Relaxed structures: Fd-3m Mg2GeO4(111) on P63mc ZnO(11-20)

2 cells of Mg2GeO4(111) on 2 of ZnO(11-20), with [1-10] along [1-100]; the film is strained by +3.3% and −3.7% in the plane and +0.3% along its normal. The learned potential PET-MAD placed the film on the substrate, for up to three pairs of terminations. DFT then relaxed up to 6 Å on each side of the interface, with the rest of the substrate held and the rest of the film rigid, and the same atoms of each slab alone.

The strained slab of Fd-3m Mg2GeO4(111) alone (16 Ge, 32 Mg and 64 O atoms), relaxed in r2SCAN+rVV10:
112
Lattice="0 5.5981 0 -10.4037 0 0 0 0 33.6" pbc="T T F"
O -0.383 1.962 7.298
O -3.322 2.806 7.382
O -7.848 1.626 7.593
O -7.969 4.479 7.552
O -5.221 5.515 7.616
Mg -9.637 0.568 7.993
Ge -6.921 0.212 8.107
Ge -1.869 2.24 8.08
Mg -4.96 3.217 8.32
O -2.222 0.475 8.675
Ge -3.946 0.281 8.899
Ge -8.4 3.148 8.874
O -9.514 4.563 9.517
O -6.744 3.147 9.57
O -4.468 1.749 9.671
O -9.364 1.792 9.684
O -1.66 2.964 9.744
O -4.286 4.425 9.78
O -6.858 0.272 9.86
Mg -8.599 0.277 10.846
Mg -0.691 4.391 10.757
Mg -6.036 1.736 10.898
Mg -0.629 1.726 10.892
Mg -3.37 3.028 10.855
Mg -5.966 4.457 10.923
O -10.308 0.256 12.019
O -2.463 1.623 12.003
O -7.717 4.464 12.04
O -2.457 4.477 11.987
O -5.084 0.284 12.099
O -7.714 1.674 12.067
O -10.284 3.096 12.102
O -5.083 3.07 12.072
Ge -3.389 0.249 12.64
Ge -8.598 3.073 12.664
Mg -6.872 0.264 13.238
Mg -1.67 3.063 13.238
Ge -10.326 0.267 13.826
Ge -5.125 3.066 13.826
O -8.639 0.256 14.409
O -3.418 0.259 14.433
O -6.008 1.659 14.44
O -0.816 1.675 14.435
O -8.62 3.058 14.433
O -3.437 3.055 14.409
O -6.018 4.474 14.435
O -0.806 4.457 14.44
Mg -5.139 0.264 15.617
Mg -7.74 1.663 15.617
Mg -2.537 1.663 15.617
Mg -10.341 3.063 15.617
Mg -7.739 4.462 15.617
Mg -2.538 4.462 15.617
O -6.859 0.268 16.801
O -1.637 0.271 16.826
O -9.472 1.669 16.794
O -4.258 1.652 16.799
O -6.839 3.07 16.826
O -1.657 3.067 16.801
O -9.46 4.451 16.799
O -4.27 4.468 16.794
Ge -10.353 0.261 17.408
Ge -5.151 3.059 17.408
Mg -3.404 0.264 17.997
Mg -8.606 3.063 17.997
Ge -6.859 0.267 18.585
Ge -1.657 3.066 18.585
O -10.354 0.259 19.192
O -5.171 0.256 19.168
O -7.752 1.675 19.194
O -2.54 1.659 19.199
O -10.373 3.055 19.168
O -5.152 3.058 19.192
O -7.742 4.457 19.199
O -2.55 4.474 19.194
Mg -1.671 0.264 20.377
Mg -9.473 1.663 20.376
Mg -4.272 1.663 20.377
Mg -6.873 3.063 20.377
Mg -9.474 4.462 20.377
Mg -4.271 4.462 20.376
O -8.618 0.264 21.536
O -3.391 0.264 21.509
O -5.997 1.676 21.521
O -5.995 4.448 21.523
O -0.794 1.664 21.629
O -8.595 3.063 21.59
O -3.379 3.063 21.644
O -0.796 4.459 21.627
Ge -6.901 0.262 22.127
Ge -1.711 3.061 22.211
Mg -10.228 0.263 22.765
Mg -5.307 3.062 22.839
Ge -3.491 0.263 23.277
Ge -8.585 3.061 23.378
O -6.96 0.263 23.837
O -1.823 0.264 23.907
O -4.351 1.625 23.932
O -4.351 4.5 23.931
O -9.503 1.69 24.022
O -9.502 4.431 24.019
O -6.981 3.062 24.072
O -1.766 3.062 24.123
Mg -0.813 1.577 24.993
Mg -3.622 3.063 25.011
Mg -0.811 4.548 24.99
Mg -8.681 0.262 25.379
Mg -6.121 1.64 25.355
Mg -6.123 4.488 25.356
O -0.121 0.262 26.13
O -5.092 3.064 26.129
O -7.038 0.264 26.302
